Relaxed surfaces of BaCa4Cu2N4 (P4/ncc)

Miller indices refer to the conventional cell with roughly a = 8.2 Å, c = 12.6 Å. A slab's termination, or an adsorbate's site, needn't be the most stable one. Unless it was free, the lattice is the bulk crystal's, which may come from another functional.

A (100) slab (8 Ba, 32 Ca, 16 Cu and 32 N atoms), relaxed in r2SCAN:
88
Lattice="8.2294 0 0 0 12.4182 0 0 0 32.2589" pbc="T T F"
Ba 5.754 4.364 7.979
Ca 0.735 0.845 8.977
N 3.554 4.94 8.965
Ca 3.405 7.288 8.986
Cu 3.234 3.093 9.172
Ca 3.278 11.449 9.206
Cu 1.063 9.275 9.302
Ca 1.13 5.201 9.37
N 0.995 11.077 9.382
N 3.015 1.341 9.484
N 1.168 7.425 9.583
N 7.08 4.89 10.223
Cu 7.411 3.082 10.535
Ca 7.147 7.361 10.542
Ca 5.184 1.118 10.701
N 5.022 11.176 10.712
Cu 4.888 9.347 10.757
N 7.637 1.289 10.907
N 4.691 7.497 10.938
Ca 7.431 11.226 10.944
Ca 4.749 5.14 11.09
Ba 2.04 1.689 12.037
Ba 2.05 8.344 12.035
Ca 7.554 5.132 12.924
N 7.645 7.488 12.969
N 4.709 1.301 13.111
Ca 4.803 11.334 13.077
Cu 4.917 3.115 13.279
Ca 5.189 7.331 13.346
Cu 7.408 9.302 13.269
Ca 7.164 1.056 13.367
N 5.178 4.94 13.476
N 7.217 11.114 13.512
N 3.097 7.514 14.631
N 0.983 1.265 14.696
Ca 3.036 5.135 14.707
Cu 0.783 3.093 14.842
Ca 1.056 11.317 14.825
Cu 3.317 9.326 14.908
N 0.559 4.92 15.013
Ca 0.679 7.297 15.092
Ca 3.41 1.098 15.19
N 3.519 11.143 15.16
Ba 6.171 4.287 16.081
Ba 6.171 10.496 16.178
N 3.519 4.934 17.099
Ca 3.41 7.307 17.069
Ca 0.679 1.088 17.167
N 0.559 11.129 17.246
Cu 3.317 3.117 17.351
Ca 1.056 5.108 17.434
Cu 0.783 9.302 17.417
N 3.097 1.305 17.627
N 0.983 7.475 17.563
Ca 3.036 11.344 17.552
N 7.217 4.905 18.746
N 5.178 11.149 18.783
Ca 5.189 1.121 18.913
Ca 7.164 7.265 18.891
Cu 7.408 3.093 18.99
Cu 4.917 9.324 18.98
N 4.709 7.51 19.148
Ca 4.803 5.124 19.182
N 7.645 1.279 19.29
Ca 7.554 11.341 19.335
Ba 2.05 2.135 20.223
Ba 2.04 7.898 20.222
Ca 4.749 11.349 21.169
N 4.691 1.288 21.321
Ca 7.431 5.017 21.315
N 7.637 7.499 21.352
Cu 4.888 3.138 21.502
N 5.022 4.967 21.547
Ca 5.184 7.327 21.558
Ca 7.147 1.152 21.717
Cu 7.411 9.291 21.724
N 7.08 11.099 22.035
N 1.168 1.216 22.676
N 3.015 7.55 22.775
N 0.995 4.867 22.877
Ca 1.13 11.41 22.889
Cu 1.063 3.066 22.957
Ca 3.278 5.24 23.053
Cu 3.234 9.302 23.087
Ca 3.405 1.079 23.273
Ca 0.735 7.054 23.281
N 3.554 11.149 23.294
Ba 5.754 10.573 24.28

A (100) slab (8 Ba, 32 Ca, 16 Cu and 32 N atoms), relaxed in r2SCAN with the first 38 atoms held:
88
Lattice="8.2294 0 0 0 12.4182 0 0 0 31.2759" pbc="T T F"
N 4.685 1.287 13.048
Ca 7.539 5.12 12.998
N 7.659 7.496 13.048
Ca 4.805 11.329 12.998
Cu 4.912 3.105 13.275
Cu 7.432 9.314 13.275
Ca 7.155 1.089 13.382
Ca 5.189 7.298 13.382
N 5.139 4.922 13.501
N 7.205 11.131 13.501
N 1.024 1.287 14.643
N 3.091 7.496 14.643
Ca 3.04 5.12 14.762
Ca 1.074 11.329 14.762
Cu 0.797 3.105 14.869
Cu 3.317 9.314 14.869
Ca 3.425 1.089 15.146
N 0.571 4.922 15.096
Ca 0.69 7.298 15.146
N 3.544 11.131 15.096
Ba 6.172 4.275 16.129
Ba 6.172 10.484 16.129
Ca 0.69 1.089 17.112
Ca 3.425 7.298 17.112
N 3.544 4.922 17.163
N 0.571 11.131 17.163
Cu 3.317 3.105 17.39
Cu 0.797 9.314 17.39
Ca 1.074 5.12 17.497
Ca 3.04 11.329 17.497
N 3.091 1.287 17.616
N 1.024 7.496 17.616
N 7.205 4.922 18.757
N 5.139 11.131 18.757
Ca 5.189 1.089 18.877
Ca 7.155 7.298 18.877
Cu 7.432 3.105 18.984
Cu 4.912 9.314 18.984
Ba 5.723 4.398 7.918
Ba 6.621 10.607 7.918
Ca 0.655 1.033 8.975
Ca 3.46 7.242 8.975
N 3.501 4.879 9.053
N 0.614 11.088 9.053
Cu 3.177 3.057 9.256
Ca 1.085 5.241 9.273
Cu 0.938 9.266 9.256
Ca 3.03 11.45 9.273
N 2.919 1.277 9.582
N 1.196 7.486 9.582
N 7.108 4.915 10.293
N 5.236 11.124 10.293
Ca 5.195 1.119 10.595
Cu 7.403 3.121 10.624
Ca 7.15 7.328 10.595
Cu 4.941 9.33 10.624
N 7.659 1.306 10.982
N 4.685 7.515 10.982
Ca 4.763 5.126 11.106
Ca 7.581 11.335 11.106
Ba 2.042 2.012 12.076
Ba 2.072 8.221 12.076
N 7.642 1.299 19.192
Ca 4.792 5.135 19.244
N 4.702 7.508 19.192
Ca 7.552 11.344 19.244
Ba 2.079 1.901 20.257
Ba 2.035 8.11 20.257
N 4.716 1.272 21.337
Ca 7.451 5.035 21.298
N 7.628 7.481 21.337
Ca 4.893 11.245 21.298
Cu 4.888 3.112 21.518
Cu 7.456 9.321 21.518
Ca 7.146 1.138 21.637
N 5.046 4.934 21.591
Ca 5.198 7.347 21.637
N 7.298 11.143 21.591
N 1.111 1.288 22.761
N 3.004 7.497 22.761
N 0.955 4.875 22.916
N 3.159 11.085 22.916
Cu 1.026 3.089 22.975
Ca 3.248 5.209 23.026
Cu 3.089 9.298 22.975
Ca 0.867 11.419 23.026
Ca 3.399 0.895 23.272
Ca 0.716 7.104 23.272

A (110) slab (8 Ba, 32 Ca, 16 Cu and 32 N atoms), relaxed in r2SCAN:
88
Lattice="11.6382 0 0 0 12.4182 0 0 0 27.4382" pbc="T T F"
Ba 6.19 4.263 7.945
Ba 0.371 8.155 7.945
Cu 8.613 3.062 9.08
N 8.261 4.963 9.05
N 2.442 7.455 9.05
Cu 2.794 9.356 9.08
N 8.775 1.281 9.218
Ca 2.562 5.149 9.236
Ca 8.381 7.27 9.236
N 2.955 11.138 9.218
Ca 2.933 0.98 9.271
Ca 8.752 11.438 9.271
N 4.735 4.904 10.167
N 10.554 7.514 10.167
Ca 10.418 5.067 10.356
Ca 4.599 7.351 10.356
Cu 4.643 3.086 10.59
Cu 10.462 9.333 10.59
Ca 6.981 1.118 10.704
Ca 1.162 11.3 10.704
N 1.154 1.276 10.802
N 6.973 11.143 10.802
Ca 10.41 1.151 10.904
Cu 1.187 3.089 10.86
Cu 7.006 9.329 10.86
Ca 4.591 11.267 10.904
N 4.585 1.309 11.039
N 10.404 11.109 11.039
N 1.165 4.955 11.108
Ca 7.078 5.095 11.135
Ca 1.259 7.323 11.135
N 6.984 7.463 11.108
Ca 3.276 5.094 12.402
Ca 9.095 7.324 12.402
N 9.181 4.97 12.466
N 3.362 7.448 12.466
Ca 2.742 1.026 12.569
Cu 8.8 3.147 12.594
Cu 2.981 9.272 12.594
Ca 8.561 11.392 12.569
N 8.456 1.356 12.724
N 2.637 11.063 12.724
Ba 0.055 4.257 13.599
Ba 5.874 8.161 13.599
Ba 5.874 1.952 13.839
Ba 0.055 10.466 13.839
N 2.637 4.854 14.715
N 8.456 7.565 14.715
Cu 2.981 3.063 14.844
Cu 8.8 9.356 14.844
Ca 8.561 5.183 14.869
Ca 2.742 7.235 14.869
Ca 9.095 1.115 15.036
N 3.362 1.239 14.973
N 9.181 11.179 14.973
Ca 3.276 11.303 15.036
Ca 1.259 1.114 16.303
N 6.984 1.254 16.33
N 1.165 11.164 16.33
Ca 7.078 11.304 16.303
N 10.404 4.9 16.399
N 4.585 7.518 16.399
Ca 4.591 5.058 16.534
Ca 10.41 7.361 16.534
Cu 7.006 3.12 16.578
N 6.973 4.933 16.637
N 1.154 7.485 16.637
Cu 1.187 9.298 16.578
Ca 1.162 5.091 16.735
Ca 6.981 7.327 16.735
Cu 10.462 3.123 16.848
Cu 4.643 9.295 16.848
Ca 4.599 1.142 17.082
Ca 10.418 11.276 17.082
N 10.554 1.305 17.271
N 4.735 11.113 17.271
Ca 8.381 1.061 18.202
N 2.955 4.928 18.22
Ca 8.752 5.229 18.167
Ca 2.933 7.19 18.167
N 8.775 7.49 18.22
Ca 2.562 11.358 18.202
N 2.442 1.246 18.388
Cu 2.794 3.147 18.358
Cu 8.613 9.272 18.358
N 8.261 11.172 18.388
Ba 0.371 1.946 19.493
Ba 6.19 10.473 19.493

A (001) slab (4 Ba, 16 Ca, 8 Cu and 16 N atoms), relaxed in r2SCAN:
44
Lattice="8.2294 0 0 0 8.2294 0 0 0 26.0405" pbc="T T F"
Ca 5.204 0.774 7.916
Ca 7.14 3.34 7.916
Ca 3.34 5.204 7.916
Ca 0.774 7.14 7.916
N 7.649 0.971 8.096
N 4.695 3.144 8.096
N 0.971 4.695 8.096
N 3.144 7.649 8.096
Ba 2.057 2.057 8.55
Cu 7.426 0.76 9.916
Cu 4.918 3.354 9.916
Cu 0.76 4.918 9.916
Cu 3.354 7.426 9.916
Ba 6.172 6.172 11.079
N 7.203 0.567 11.737
N 5.142 3.548 11.737
N 0.567 5.142 11.737
N 3.548 7.203 11.737
Ca 4.797 1.081 11.93
Ca 7.547 3.033 11.93
Ca 3.033 4.797 11.93
Ca 1.081 7.547 11.93
Ca 7.148 0.683 14.11
Ca 5.196 3.432 14.11
Ca 0.683 5.196 14.11
Ca 3.432 7.148 14.11
N 4.682 1.027 14.303
N 7.662 3.088 14.303
N 3.088 4.682 14.303
N 1.027 7.662 14.303
Ba 2.057 2.057 14.962
Cu 4.875 0.803 16.124
Cu 7.469 3.311 16.124
Cu 3.311 4.875 16.124
Cu 0.803 7.469 16.124
Ba 6.172 6.172 17.49
N 5.085 0.58 17.945
N 7.259 3.535 17.945
N 3.535 5.085 17.945
N 0.58 7.259 17.945
Ca 7.455 1.09 18.125
Ca 4.889 3.025 18.125
Ca 1.09 4.889 18.125
Ca 3.025 7.455 18.125

A (310) slab (16 Ba, 64 Ca, 32 Cu and 64 N atoms), relaxed in r2SCAN:
176
Lattice="12.4182 0 0 0 26.0238 0 0 0 25.2093" pbc="T T F"
Ca 0.867 9.478 7.982
Ca 11.551 22.49 7.982
Ca 11.465 0.397 8.403
Ca 5.222 9.244 8.363
Cu 9.279 9.236 8.434
N 11.076 9.386 8.432
Ca 0.954 13.409 8.403
Cu 3.139 22.248 8.434
Ca 7.197 22.256 8.363
N 1.342 22.398 8.432
N 1.292 0.684 8.491
Cu 3.091 0.925 8.477
N 11.126 13.696 8.491
Cu 9.327 13.937 8.477
Ba 4.391 3.881 8.604
Ba 8.027 16.893 8.604
Ca 7.236 0.874 8.653
N 4.931 1.169 8.659
N 7.463 9.194 8.721
Ca 5.182 13.886 8.653
N 7.488 14.181 8.659
N 4.955 22.205 8.721
Ba 10.979 3.81 8.885
Ca 7.209 6.868 8.855
Ca 7.381 11.65 8.932
Ba 1.439 16.822 8.885
Ca 5.209 19.88 8.855
Ca 5.037 24.662 8.932
N 4.915 6.841 8.964
Cu 3.104 7.098 9.003
N 4.951 11.528 9
N 7.503 19.852 8.964
Cu 9.314 20.11 9.003
N 7.467 24.54 9
Ca 11.452 7.276 9.142
Cu 3.119 11.463 9.107
Ca 0.966 20.288 9.142
Cu 9.299 24.475 9.107
N 1.308 7.439 9.226
N 11.111 20.451 9.226
N 1.258 11.336 9.402
Ca 11.169 11.478 9.448
N 11.161 24.348 9.402
Ca 1.249 24.49 9.448
N 11.142 1.824 10.428
N 1.276 14.836 10.428
Ca 1.164 1.621 10.608
Ca 11.254 14.633 10.608
Cu 9.311 1.63 10.686
Cu 3.108 14.642 10.686
N 11.164 5.551 10.808
N 1.254 18.563 10.808
Ca 5.105 1.364 10.988
N 7.508 1.433 10.999
Ca 1.217 5.697 10.991
Cu 9.33 5.927 10.954
N 4.91 14.445 10.999
Ca 7.313 14.376 10.988
Ca 11.201 18.709 10.991
Cu 3.088 18.939 10.954
N 7.535 6.287 11.177
Ba 2.004 9.174 11.22
N 4.883 19.299 11.177
Ba 10.414 22.186 11.22
Ca 5.119 6.227 11.269
Ba 8.18 9.144 11.347
Ca 7.3 19.239 11.269
Ba 4.239 22.156 11.347
N 4.91 3.796 11.411
N 7.513 11.933 11.449
Ca 5.152 11.998 11.36
N 7.509 16.808 11.411
N 4.905 24.945 11.449
Ca 7.266 25.01 11.36
Ca 7.312 3.833 11.557
Cu 9.314 12.225 11.644
Ca 1.058 12.499 11.579
Ca 5.106 16.844 11.557
Cu 3.104 25.236 11.644
Ca 11.36 25.511 11.579
Cu 3.118 3.627 11.782
N 11.133 12.498 11.792
Cu 9.3 16.639 11.782
N 1.285 25.51 11.792
N 1.302 3.494 12.148
N 11.117 16.506 12.148
Ca 11.37 3.57 12.221
Ca 1.048 16.582 12.221
Ca 11.37 6.839 12.988
Ca 1.048 19.851 12.988
N 1.302 6.915 13.061
N 11.117 19.927 13.061
Cu 3.118 6.782 13.427
N 1.285 10.924 13.418
Cu 9.3 19.794 13.427
N 11.133 23.935 13.418
Ca 11.36 10.923 13.63
Cu 3.104 11.197 13.565
Ca 1.058 23.934 13.63
Cu 9.314 24.209 13.565
Ca 7.312 6.577 13.653
Ca 5.106 19.589 13.653
N 4.91 6.613 13.798
Ca 7.266 11.423 13.849
N 4.905 11.488 13.761
N 7.509 19.625 13.798
Ca 5.152 24.435 13.849
N 7.513 24.5 13.761
Ba 8.18 1.265 13.862
Ca 5.119 4.183 13.941
Ba 4.239 14.277 13.862
Ca 7.3 17.194 13.941
Ba 2.004 1.236 13.99
N 7.535 4.122 14.032
Ba 10.414 14.248 13.99
N 4.883 17.134 14.032
Ca 1.217 4.713 14.218
Ca 5.105 9.045 14.221
N 7.508 8.976 14.21
Ca 11.201 17.724 14.218
N 4.91 21.988 14.21
Ca 7.313 22.057 14.221
Cu 9.33 4.483 14.255
Cu 3.088 17.495 14.255
N 11.164 4.859 14.401
N 1.254 17.871 14.401
Cu 9.311 8.78 14.524
Cu 3.108 21.792 14.524
Ca 1.164 8.789 14.602
Ca 11.254 21.801 14.602
N 11.142 8.585 14.781
N 1.276 21.597 14.781
Ca 1.249 11.943 15.761
N 11.161 12.086 15.807
Ca 11.169 24.955 15.761
N 1.258 25.097 15.807
N 1.308 2.97 15.984
N 11.111 15.982 15.984
Ca 11.452 3.133 16.067
Cu 9.299 11.959 16.103
Ca 0.966 16.145 16.067
Cu 3.119 24.971 16.103
Cu 3.104 3.311 16.206
N 4.915 3.569 16.245
N 7.467 11.893 16.21
Cu 9.314 16.323 16.206
N 7.503 16.581 16.245
N 4.951 24.905 16.21
Ba 10.979 6.6 16.324
Ca 5.037 11.771 16.277
Ba 1.439 19.612 16.324
Ca 7.381 24.783 16.277
Ca 7.209 3.541 16.354
Ca 5.209 16.553 16.354
N 7.463 1.216 16.489
N 4.955 14.228 16.489
Ba 4.391 6.528 16.605
N 4.931 9.24 16.551
Ca 7.236 9.535 16.556
Ba 8.027 19.54 16.605
N 7.488 22.252 16.551
Ca 5.182 22.547 16.556
Cu 3.091 9.485 16.732
N 1.292 9.725 16.719
Cu 9.327 22.497 16.732
N 11.126 22.737 16.719
N 11.076 1.023 16.777
Ca 5.222 1.165 16.846
Cu 9.279 1.173 16.775
Ca 11.465 10.013 16.806
N 1.342 14.035 16.777
Cu 3.139 14.185 16.775
Ca 7.197 14.177 16.846
Ca 0.954 23.025 16.806
Ca 0.867 0.932 17.227
Ca 11.551 13.944 17.227
